Relaxed structures from a DFT study of these cases:
- interstitial F in NiSi2 (Fm-3m)
- off-center F on Ni's site in NiSi2 (Fm-3m)
- off-center F on Si's site in NiSi2 (Fm-3m)

They can include metastable forms and reference structures, such as a clean host or a free molecule. Learned potentials proposed many of the starting structures, and made any amorphous part.

A periodic cell (FNi64Si128), relaxed in r2SCAN:
193
Lattice="0 10.7726 10.7726 10.7726 0 10.7726 10.7726 10.7726 0" pbc="T T T"
Ni 8.079 8.079 -0.002
Si 1.337 1.337 1.337
Si 4.05 4.05 1.337
Si 6.735 6.735 1.346
Si 9.424 9.424 1.346
F 2.693 2.693 2.693
Ni 8.084 5.392 2.693
Ni 5.392 8.084 2.693
Ni 10.767 8.075 2.693
Ni 8.075 10.767 2.693
Si 4.05 1.337 4.05
Si 1.337 4.05 4.05
Si 4.05 4.05 4.05
Si 6.742 4.047 4.047
Si 4.047 6.742 4.047
Si 6.735 6.735 4.04
Si 9.425 6.734 4.041
Si 6.734 9.425 4.041
Si 9.424 9.424 4.04
Si 12.112 9.417 4.047
Si 9.417 12.112 4.047
Si 12.109 12.109 4.05
Ni 8.084 2.693 5.392
Ni 5.397 5.397 5.397
Ni 10.771 5.388 5.388
Ni 2.693 8.084 5.392
Ni 8.079 8.079 5.388
Ni 13.466 8.075 5.392
Ni 5.388 10.771 5.388
Ni 10.762 10.762 5.397
Ni 8.075 13.466 5.392
Ni 13.466 13.466 5.445
Si 6.735 1.346 6.735
Si 4.047 4.047 6.742
Si 6.735 4.04 6.735
Si 9.425 4.041 6.734
Si 1.346 6.735 6.735
Si 4.04 6.735 6.735
Si 6.736 6.736 6.736
Si 9.425 6.734 6.734
Si 12.118 6.734 6.734
Si 4.041 9.425 6.734
Si 6.734 9.425 6.734
Si 9.423 9.423 6.736
Si 12.119 9.424 6.735
Si 14.812 9.424 6.735
Si 6.734 12.118 6.734
Si 9.424 12.119 6.735
Si 12.112 12.112 6.742
Si 14.819 12.112 6.742
Si 9.424 14.812 6.735
Si 12.112 14.819 6.742
Ni 8.079 -0.002 8.079
Ni 5.392 2.693 8.084
Ni 10.767 2.693 8.075
Ni 2.693 5.392 8.084
Ni 8.079 5.388 8.079
Ni 13.466 5.392 8.075
Ni -0.002 8.079 8.079
Ni 5.388 8.079 8.079
Ni 10.771 8.079 8.079
Ni 16.161 8.079 8.079
Ni 2.693 10.767 8.075
Ni 8.079 10.771 8.079
Ni 13.466 10.767 8.084
Ni 5.392 13.466 8.075
Ni 10.767 13.466 8.084
Ni 8.079 16.161 8.079
Si 9.424 1.346 9.424
Si 6.734 4.041 9.425
Si 9.424 4.04 9.424
Si 12.112 4.047 9.417
Si 4.041 6.734 9.425
Si 6.734 6.734 9.425
Si 9.423 6.736 9.423
Si 12.119 6.735 9.424
Si 14.812 6.735 9.424
Si 1.346 9.424 9.424
Si 4.04 9.424 9.424
Si 6.736 9.423 9.423
Si 9.425 9.425 9.425
Si 12.118 9.425 9.425
Si 14.813 9.425 9.425
Si 17.507 9.425 9.425
Si 4.047 12.112 9.417
Si 6.735 12.119 9.424
Si 9.425 12.118 9.425
Si 12.118 12.118 9.423
Si 14.814 12.118 9.423
Si 17.507 12.118 9.425
Si 6.735 14.812 9.424
Si 9.425 14.813 9.425
Si 12.118 14.814 9.423
Si 14.814 14.814 9.423
Si 9.425 17.507 9.425
Si 12.118 17.507 9.425
Ni 8.075 2.693 10.767
Ni 5.388 5.388 10.771
Ni 10.762 5.397 10.762
Ni 2.693 8.075 10.767
Ni 8.079 8.079 10.771
Ni 13.466 8.084 10.767
Ni 5.397 10.762 10.762
Ni 10.771 10.771 10.771
Ni 16.16 10.771 10.771
Ni 8.084 13.466 10.767
Ni 13.466 13.466 10.77
Ni 10.771 16.16 10.771
Si 9.417 4.047 12.112
Si 12.109 4.05 12.109
Si 6.734 6.734 12.118
Si 9.424 6.735 12.119
Si 12.112 6.742 12.112
Si 14.819 6.742 12.112
Si 4.047 9.417 12.112
Si 6.735 9.424 12.119
Si 9.425 9.425 12.118
Si 12.118 9.423 12.118
Si 14.814 9.423 12.118
Si 17.507 9.425 12.118
Si 4.05 12.109 12.109
Si 6.742 12.112 12.112
Si 9.423 12.118 12.118
Si 12.118 12.118 12.118
Si 14.813 12.118 12.118
Si 17.508 12.118 12.118
Si 20.19 12.112 12.112
Si 6.742 14.819 12.112
Si 9.423 14.814 12.118
Si 12.118 14.813 12.118
Si 14.813 14.813 12.118
Si 17.508 14.814 12.118
Si 9.425 17.507 12.118
Si 12.118 17.508 12.118
Si 14.814 17.508 12.118
Si 12.112 20.19 12.112
Ni 8.075 5.392 13.466
Ni 13.466 5.445 13.466
Ni 5.392 8.075 13.466
Ni 10.767 8.084 13.466
Ni 8.084 10.767 13.466
Ni 13.466 10.77 13.466
Ni 5.445 13.466 13.466
Ni 10.77 13.466 13.466
Ni 16.162 13.466 13.466
Ni 21.486 13.466 13.466
Ni 13.466 16.162 13.466
Ni 13.466 21.486 13.466
Si 9.424 6.735 14.812
Si 12.112 6.742 14.819
Si 6.735 9.424 14.812
Si 9.425 9.425 14.813
Si 12.118 9.423 14.814
Si 14.814 9.423 14.814
Si 6.742 12.112 14.819
Si 9.423 12.118 14.814
Si 12.118 12.118 14.813
Si 14.813 12.118 14.813
Si 17.508 12.118 14.814
Si 9.423 14.814 14.814
Si 12.118 14.813 14.813
Si 14.813 14.813 14.813
Si 17.508 14.814 14.814
Si 20.19 14.819 14.819
Si 12.118 17.508 14.814
Si 14.814 17.508 14.814
Si 17.507 17.507 14.813
Si 14.819 20.19 14.819
Ni 8.079 8.079 16.161
Ni 10.771 10.771 16.16
Ni 13.466 13.466 16.162
Ni 16.16 16.16 16.16
Ni 21.534 16.17 16.17
Ni 16.17 21.534 16.17
Si 9.425 9.425 17.507
Si 12.118 9.425 17.507
Si 9.425 12.118 17.507
Si 12.118 12.118 17.508
Si 14.814 12.118 17.508
Si 12.118 14.814 17.508
Si 14.814 14.814 17.508
Si 17.507 14.813 17.507
Si 14.813 17.507 17.507
Si 17.507 17.507 17.507
Si 20.196 17.509 17.509
Si 17.509 20.196 17.509
Si 12.112 12.112 20.19
Si 14.819 14.819 20.19
Si 17.509 17.509 20.196
Si 20.196 20.196 20.196
Ni 13.466 13.466 21.486
Ni 16.17 16.17 21.534
Ni 21.534 21.534 21.534

A periodic cell (FNi63Si128), relaxed in r2SCAN:
192
Lattice="0 10.7726 10.7726 10.7726 0 10.7726 10.7726 10.7726 0" pbc="T T T"
Ni 2.847 2.846 0
Ni 5.478 5.48 0
Si 6.805 6.807 1.344
Si 9.562 9.569 1.33
Si 4.132 4.133 1.358
Si 1.567 1.57 1.52
Ni 8.078 5.393 2.694
Ni 5.391 8.078 2.696
Ni 10.754 8.028 2.754
Ni 8.017 10.753 2.764
Si 4.026 1.345 4.022
Si 1.345 4.029 4.026
Si 4.042 4.042 4.039
Si 6.736 4.045 4.04
Si 4.044 6.736 4.042
Si 6.733 6.734 4.045
Si 12.109 9.408 4.046
Si 9.405 12.109 4.049
Si 9.413 6.713 4.071
Si 6.708 9.412 4.077
Si 9.411 9.412 4.052
Si 12.109 12.108 4.079
Ni 2.694 2.694 5.387
Ni 8.077 2.697 5.382
Ni 5.386 5.386 5.386
Ni 10.764 5.363 5.419
Ni 2.696 8.078 5.385
Ni 8.07 8.069 5.411
Ni 5.359 10.764 5.424
Ni 10.769 10.77 5.398
Ni 8.077 13.469 5.391
Si 6.699 1.344 6.694
Si 4.038 4.038 6.729
Si 6.728 4.036 6.731
Si 1.342 6.705 6.7
Si 4.036 6.728 6.732
Si 6.725 6.723 6.745
Si 9.418 6.722 6.748
Si 12.119 6.732 6.735
Si 6.722 9.417 6.748
Si 9.421 9.422 6.737
Si 12.118 9.42 6.734
Si 14.814 9.424 6.729
Si 6.731 12.119 6.738
Si 9.42 12.118 6.735
Si 12.118 12.119 6.741
Si 14.81 12.112 6.722
Si 9.424 14.815 6.731
Si 12.113 14.81 6.723
Si 9.419 4.019 6.755
Si 4.016 9.418 6.76
Ni 10.764 2.658 8.111
Ni 8.068 5.374 8.09
Ni 13.469 5.395 8.077
Ni 5.377 8.066 8.089
Ni 10.77 8.076 8.082
Ni 2.655 10.764 8.118
Ni 8.076 10.77 8.083
Ni 13.467 10.77 8.077
Ni 5.395 13.47 8.078
Ni 10.77 13.468 8.078
Ni 16.155 13.457 8.072
Ni 13.457 16.155 8.072
Si 9.35 1.286 9.393
Si 6.724 4.023 9.429
Si 9.423 4.04 9.436
Si 12.133 4.078 9.436
Si 4.031 6.716 9.428
Si 6.726 6.724 9.431
Si 9.419 6.726 9.425
Si 12.13 6.75 9.427
Si 14.829 6.747 9.424
Si 1.29 9.354 9.412
Si 4.042 9.42 9.436
Si 6.727 9.418 9.426
Si 9.426 9.425 9.429
Si 12.122 9.427 9.426
Si 14.828 9.435 9.422
Si 17.52 9.435 9.42
Si 4.079 12.132 9.438
Si 6.75 12.131 9.428
Si 9.427 12.123 9.426
Si 12.122 12.122 9.425
Si 14.812 12.118 9.426
Si 17.504 12.114 9.405
Si 6.747 14.83 9.425
Si 9.435 14.829 9.423
Si 12.118 14.812 9.426
Si 14.81 14.809 9.418
Si 9.435 17.522 9.422
Si 12.116 17.506 9.407
F 11.668 0.926 10.773
Ni 10.779 5.402 10.773
Ni 8.076 8.074 10.773
Ni 13.483 8.091 10.773
Ni 18.962 8.192 10.773
Ni 5.402 10.778 10.773
Ni 10.775 10.775 10.773
Ni 16.162 10.784 10.773
Ni 8.091 13.483 10.773
Ni 13.468 13.467 10.773
Ni 18.847 13.454 10.773
Ni 16.154 16.146 10.773
Ni 10.784 16.163 10.773
Ni 13.469 18.835 10.773
Si 9.423 4.04 12.11
Si 12.133 4.078 12.109
Si 6.726 6.724 12.114
Si 9.419 6.726 12.12
Si 12.13 6.75 12.118
Si 14.829 6.747 12.121
Si 4.042 9.42 12.11
Si 6.727 9.418 12.12
Si 9.426 9.425 12.117
Si 12.122 9.427 12.12
Si 14.828 9.435 12.123
Si 17.52 9.435 12.125
Si 4.079 12.132 12.107
Si 6.75 12.131 12.117
Si 9.427 12.123 12.119
Si 12.122 12.122 12.121
Si 14.812 12.118 12.12
Si 17.504 12.114 12.14
Si 6.747 14.83 12.12
Si 9.435 14.829 12.122
Si 12.118 14.812 12.119
Si 14.81 14.809 12.128
Si 17.496 14.796 12.116
Si 9.435 17.522 12.123
Si 12.116 17.506 12.138
Si 14.804 17.489 12.117
Si 12.063 20.127 12.133
Si 20.123 12.059 12.152
Ni 21.537 13.43 13.434
Ni 13.428 21.536 13.427
Ni 13.469 5.395 13.469
Ni 10.77 8.076 13.463
Ni 8.076 10.77 13.462
Ni 13.467 10.77 13.468
Ni 5.395 13.47 13.467
Ni 10.77 13.468 13.467
Ni 16.155 13.457 13.473
Ni 18.84 16.147 13.456
Ni 13.457 16.155 13.473
Ni 16.15 18.839 13.456
Si 9.418 6.722 14.798
Si 12.119 6.732 14.81
Si 6.722 9.417 14.797
Si 9.421 9.422 14.809
Si 12.118 9.42 14.812
Si 14.814 9.424 14.816
Si 6.731 12.119 14.808
Si 9.42 12.118 14.81
Si 12.118 12.119 14.805
Si 14.81 12.112 14.823
Si 9.424 14.815 14.814
Si 12.113 14.81 14.822
Si 14.81 14.81 14.816
Si 17.501 14.809 14.814
Si 20.191 14.791 14.79
Si 12.115 17.477 14.845
Si 14.809 17.501 14.814
Si 17.497 17.496 14.8
Si 14.789 20.191 14.785
Si 17.472 12.116 14.852
Ni 10.764 5.363 16.127
Ni 8.07 8.069 16.135
Ni 5.359 10.764 16.121
Ni 10.769 10.77 16.147
Ni 13.467 13.466 16.158
Ni 16.158 16.158 16.159
Ni 13.468 18.851 16.16
Si 9.411 9.412 17.494
Si 12.109 9.408 17.5
Si 9.405 12.109 17.497
Si 12.109 12.108 17.466
Si 14.799 12.118 17.524
Si 12.117 14.801 17.519
Si 14.815 14.815 17.506
Si 17.509 14.818 17.505
Si 14.816 17.509 17.503
Si 17.506 17.506 17.501
Si 20.186 17.486 17.475
Si 17.481 20.184 17.469
Ni 21.526 18.8 18.791
Ni 16.163 18.851 18.849
Ni 18.79 21.526 18.781
Ni 18.851 16.166 18.851
Si 12.34 12.342 20.025
Si 14.905 14.906 20.187
Si 17.578 17.58 20.201
Si 20.335 20.342 20.215

A periodic cell (FNi63Si128), relaxed in r2SCAN:
192
Lattice="0 10.7726 10.7726 10.7726 0 10.7726 10.7726 10.7726 0" pbc="T T T"
Ni 2.581 2.581 0
Ni 5.293 5.293 0
Ni 7.926 7.926 0
F 9.862 9.862 0
Si 1.207 1.207 1.33
Si 3.966 3.966 1.344
Si 6.64 6.64 1.358
Si 9.204 9.204 1.52
Ni 5.381 2.694 2.695
Ni 2.694 5.381 2.695
Ni 2.751 0.019 2.76
Ni 0.019 2.751 2.76
Si 4.039 4.039 4.045
Si 6.728 4.037 4.041
Si 4.037 6.728 4.041
Si 6.73 6.73 4.039
Si 9.428 6.745 4.024
Si 6.745 9.428 4.024
Si 12.138 9.436 4.047
Si 9.436 12.138 4.047
Si 4.062 1.36 4.074
Si 1.36 4.062 4.074
Si 9.437 9.437 4.079
Si 12.134 12.134 4.052
Ni 5.412 0.009 5.421
Ni 8.077 2.695 5.383
Ni 0.009 5.412 5.421
Ni 5.387 5.387 5.386
Ni 2.695 8.077 5.383
Ni 8.078 8.078 5.388
Ni 13.467 8.077 5.389
Ni 10.776 10.776 5.398
Ni 8.077 13.467 5.389
Ni 13.476 13.476 5.411
Si 4.049 4.049 6.745
Si 6.736 4.044 6.731
Si 9.43 4.071 6.697
Si 4.044 6.736 6.731
Si 6.735 6.735 6.729
Si 9.433 6.735 6.723
Si 12.121 6.731 6.73
Si 4.071 9.43 6.697
Si 6.735 9.433 6.723
Si 9.427 9.427 6.741
Si 12.125 9.427 6.735
Si 14.814 9.427 6.736
Si 6.731 12.121 6.73
Si 9.427 12.125 6.735
Si 12.124 12.124 6.737
Si 14.823 12.127 6.748
Si 9.427 14.814 6.736
Si 12.127 14.823 6.748
Si 6.755 1.354 6.758
Si 1.354 6.755 6.758
Ni 8.116 0.009 8.115
Ni 5.397 2.706 8.089
Ni 2.706 5.397 8.089
Ni 8.088 5.39 8.072
Ni 0.009 8.116 8.115
Ni 5.39 8.088 8.072
Ni 10.775 8.078 8.078
Ni 16.15 8.076 8.077
Ni 8.078 10.775 8.078
Ni 13.47 10.776 8.083
Ni 10.776 13.47 8.083
Ni 8.076 16.15 8.077
Si 9.485 1.421 9.402
Si 9.43 4.04 9.406
Si 12.11 4.024 9.421
Si 6.745 4.053 9.429
Si 4.053 6.745 9.429
Si 6.736 6.736 9.418
Si 9.427 6.734 9.426
Si 12.111 6.717 9.423
Si 14.798 6.715 9.425
Si 4.04 9.43 9.406
Si 6.734 9.427 9.426
Si 9.424 9.424 9.425
Si 12.118 9.423 9.426
Si 14.796 9.415 9.428
Si 17.467 9.413 9.437
Si 1.421 9.485 9.402
Si 4.024 12.11 9.421
Si 6.717 12.111 9.423
Si 9.423 12.118 9.426
Si 12.12 12.12 9.429
Si 14.819 12.127 9.425
Si 17.504 12.124 9.436
Si 6.715 14.798 9.425
Si 9.415 14.796 9.428
Si 12.127 14.819 9.425
Si 14.82 14.82 9.431
Si 9.413 17.467 9.437
Si 12.124 17.504 9.436
Ni 8.084 2.704 10.773
Ni 5.395 5.395 10.773
Ni 10.761 5.383 10.773
Ni 2.704 8.084 10.773
Ni 8.078 8.078 10.773
Ni 13.454 8.062 10.773
Ni 5.383 10.761 10.773
Ni 10.77 10.77 10.773
Ni 16.143 10.767 10.773
Ni 8.062 13.454 10.773
Ni 13.47 13.47 10.773
Ni 10.767 16.143 10.773
Si 9.43 4.04 12.139
Si 12.11 4.024 12.124
Si 6.736 6.736 12.128
Si 9.427 6.734 12.119
Si 12.111 6.717 12.123
Si 14.798 6.715 12.121
Si 4.04 9.43 12.139
Si 6.734 9.427 12.119
Si 9.424 9.424 12.121
Si 12.118 9.423 12.12
Si 14.796 9.415 12.118
Si 17.467 9.413 12.108
Si 4.024 12.11 12.124
Si 6.717 12.111 12.123
Si 9.423 12.118 12.12
Si 12.12 12.12 12.117
Si 14.819 12.127 12.12
Si 17.504 12.124 12.11
Si 20.257 12.193 12.143
Si 6.715 14.798 12.121
Si 9.415 14.796 12.118
Si 12.127 14.819 12.12
Si 14.82 14.82 12.114
Si 17.518 14.825 12.117
Si 9.413 17.467 12.108
Si 12.124 17.504 12.11
Si 14.825 17.518 12.117
Si 12.193 20.257 12.143
Ni 18.889 10.781 13.431
Ni 10.781 18.889 13.431
Ni 8.088 5.39 13.473
Ni 5.39 8.088 13.473
Ni 10.775 8.078 13.468
Ni 16.15 8.076 13.468
Ni 8.078 10.775 13.468
Ni 13.47 10.776 13.463
Ni 10.776 13.47 13.463
Ni 16.17 13.479 13.456
Ni 8.076 16.15 13.468
Ni 13.479 16.17 13.456
Si 9.433 6.735 14.822
Si 12.121 6.731 14.815
Si 6.735 9.433 14.822
Si 9.427 9.427 14.805
Si 12.125 9.427 14.811
Si 14.814 9.427 14.809
Si 6.731 12.121 14.815
Si 9.427 12.125 14.811
Si 12.124 12.124 14.809
Si 14.823 12.127 14.797
Si 17.528 12.127 14.788
Si 9.427 14.814 14.809
Si 12.127 14.823 14.797
Si 14.822 14.822 14.8
Si 17.509 14.817 14.814
Si 20.202 14.843 14.848
Si 12.127 17.528 14.788
Si 14.817 17.509 14.814
Si 17.507 17.507 14.816
Si 14.843 20.202 14.848
Ni 10.776 10.776 16.147
Ni 16.185 10.781 16.124
Ni 13.476 13.476 16.135
Ni 10.781 16.185 16.124
Ni 8.078 8.078 16.158
Ni 16.16 16.16 16.159
Si 9.437 9.437 17.466
Si 12.138 9.436 17.498
Si 9.436 12.138 17.498
Si 12.134 12.134 17.493
Si 14.834 12.133 17.472
Si 12.133 14.834 17.472
Si 14.812 14.812 17.501
Si 17.501 14.809 17.504
Si 14.809 17.501 17.504
Si 17.503 17.503 17.506
Si 20.2 17.518 17.521
Si 17.518 20.2 17.521
Ni 13.523 10.792 18.786
Ni 10.792 13.523 18.786
Ni 16.153 13.467 18.85
Ni 13.467 16.153 18.85
Si 19.977 19.977 20.025
Si 11.98 11.98 20.215
Si 14.739 14.739 20.201
Si 17.412 17.412 20.187

A periodic cell (FNi64Si127), relaxed in r2SCAN:
192
Lattice="0 10.7726 10.7726 10.7726 0 10.7726 10.7726 10.7726 0" pbc="T T T"
F 1.443 2.485 1.25
Si 4.061 4.03 1.295
Si 6.747 6.746 1.341
Si 9.451 9.464 1.339
Ni 2.679 5.339 2.669
Ni 8.084 5.396 2.688
Ni 5.37 8.055 2.691
Ni 10.776 8.098 2.689
Ni 8.048 10.742 2.704
Si 4.027 1.367 4.029
Si 4.035 4.024 4.035
Si 6.742 4.044 4.034
Si 4.029 6.696 4.021
Si 6.733 6.729 4.038
Si 9.435 6.744 4.031
Si 6.719 9.401 4.037
Si 9.429 9.425 4.037
Si 12.127 9.464 4.015
Si 12.085 12.121 4.011
Si 1.301 4.017 4.075
Si 9.363 12.066 4.103
Ni 5.394 0.019 5.391
Ni 8.083 2.7 5.383
Ni 5.389 5.378 5.382
Ni 10.778 5.396 5.381
Ni 2.692 8.044 5.363
Ni 8.081 8.072 5.385
Ni 13.465 8.097 5.381
Ni 10.762 10.742 5.418
Ni 5.386 10.753 5.384
Ni 8.025 13.454 5.441
Ni 13.467 13.481 5.405
Ni 10.761 16.18 5.418
Si 6.735 1.359 6.731
Si 4.038 4.044 6.735
Si 6.735 4.039 6.73
Si 9.432 4.044 6.724
Si 1.342 6.739 6.744
Si 4.042 6.722 6.728
Si 6.737 6.721 6.729
Si 9.428 6.729 6.733
Si 12.125 6.746 6.719
Si 4.044 9.388 6.707
Si 6.735 9.415 6.731
Si 9.428 9.401 6.746
Si 12.116 9.416 6.743
Si 14.814 9.441 6.722
Si 9.417 12.108 6.744
Si 12.112 12.119 6.704
Si 14.812 12.13 6.729
Si 9.409 14.812 6.748
Si 12.114 14.817 6.746
Si 6.715 12.094 6.75
Ni 2.71 10.717 8.025
Ni 8.074 0.019 8.072
Ni 5.388 2.702 8.078
Ni 2.692 5.394 8.084
Ni 8.084 5.378 8.077
Ni 5.391 8.064 8.074
Ni 10.775 8.055 8.096
Ni 16.163 8.099 8.075
Ni 8.082 10.753 8.08
Ni 13.463 10.781 8.071
Ni 5.386 13.453 8.08
Ni 10.766 13.464 8.078
Si 9.437 1.367 9.439
Si 6.731 4.044 9.428
Si 9.431 4.024 9.43
Si 12.171 4.03 9.405
Si 4.034 6.739 9.431
Si 6.738 6.722 9.424
Si 9.445 6.696 9.437
Si 12.128 6.708 9.428
Si 14.823 6.744 9.416
Si 1.344 9.449 9.437
Si 4.045 9.412 9.421
Si 6.759 9.388 9.422
Si 9.429 9.41 9.429
Si 12.122 9.422 9.421
Si 14.813 9.436 9.425
Si 17.516 9.441 9.425
Si 4.081 12.028 9.385
Si 6.74 12.105 9.422
Si 9.422 12.111 9.426
Si 12.117 12.121 9.422
Si 14.815 12.124 9.423
Si 17.51 12.13 9.427
Si 6.736 14.812 9.42
Si 9.423 14.819 9.43
Si 12.116 14.818 9.427
Si 14.813 14.818 9.426
Si 9.425 17.523 9.429
Si 12.121 17.524 9.429
Ni 2.884 13.448 10.581
Ni 10.797 5.339 10.787
Ni 5.381 5.394 10.774
Ni 8.103 8.044 10.773
Ni 2.693 8.095 10.772
Ni 13.471 8.074 10.768
Ni 18.857 8.097 10.773
Ni 5.441 10.717 10.756
Ni 10.771 10.768 10.773
Ni 16.167 10.781 10.776
Ni 8.071 13.464 10.771
Ni 13.467 13.471 10.772
Ni 18.833 13.481 10.771
Ni 10.772 16.174 10.773
Si 6.722 6.739 12.124
Si 9.431 6.706 12.126
Si 12.122 6.749 12.117
Si 14.81 6.708 12.111
Si 4.029 9.449 12.122
Si 6.753 9.4 12.118
Si 9.422 9.42 12.121
Si 12.119 9.422 12.119
Si 14.817 9.422 12.117
Si 17.496 9.416 12.123
Si 4.069 12.092 12.086
Si 6.712 12.112 12.115
Si 9.422 12.121 12.119
Si 12.12 12.122 12.118
Si 14.816 12.121 12.121
Si 17.534 12.119 12.126
Si 6.734 14.822 12.116
Si 9.425 14.817 12.116
Si 12.119 14.828 12.119
Si 14.812 14.818 12.122
Si 17.492 14.817 12.124
Si 9.431 17.529 12.119
Si 14.809 17.524 12.117
Si 12.12 17.551 12.119
Si 12.125 20.322 12.114
Si 9.39 4.017 12.165
Si 20.227 12.121 12.154
Si 11.952 4.119 12.287
Ni 5.383 8.088 13.468
Ni 10.767 8.074 13.472
Ni 2.749 10.769 13.502
Ni 8.071 10.776 13.463
Ni 13.466 10.768 13.467
Ni 5.408 13.481 13.468
Ni 10.773 13.47 13.466
Ni 16.161 13.464 13.473
Ni 13.466 16.174 13.466
Ni 18.821 16.18 13.477
Ni 21.317 13.527 13.695
Si 9.415 6.739 14.823
Si 12.112 6.706 14.808
Si 6.722 9.437 14.814
Si 9.426 9.433 14.813
Si 12.118 9.42 14.816
Si 14.809 9.41 14.809
Si 6.732 12.13 14.811
Si 9.425 12.119 14.814
Si 12.12 12.121 14.816
Si 14.813 12.111 14.816
Si 17.495 12.108 14.822
Si 9.427 14.822 14.811
Si 12.122 14.817 14.814
Si 14.809 14.819 14.816
Si 17.491 14.812 14.829
Si 12.119 17.529 14.807
Si 14.809 17.523 14.813
Si 17.492 17.525 14.819
Si 14.821 20.214 14.817
Si 20.09 14.874 14.921
Ni 8.076 8.094 16.163
Ni 10.775 10.776 16.167
Ni 13.468 13.464 16.168
Ni 16.158 16.171 16.162
Si 9.424 9.437 17.516
Si 12.121 9.4 17.486
Si 9.428 12.13 17.506
Si 12.123 12.112 17.527
Si 14.817 12.105 17.498
Si 12.123 14.822 17.505
Si 14.819 14.812 17.503
Si 17.484 14.821 17.527
Si 14.817 17.53 17.494
Si 17.504 17.519 17.507
Si 20.192 17.525 17.519
Si 17.506 20.216 17.505
Ni 10.77 13.481 18.83
Ni 13.482 16.187 18.82
Ni 10.771 8.088 18.855
Ni 18.849 16.171 18.853
Si 12.152 12.092 20.169
Si 14.858 14.865 20.153
Si 17.517 17.53 20.194
Si 20.194 20.214 20.19
Ni 10.736 10.769 21.49
Ni 16.192 16.187 21.53
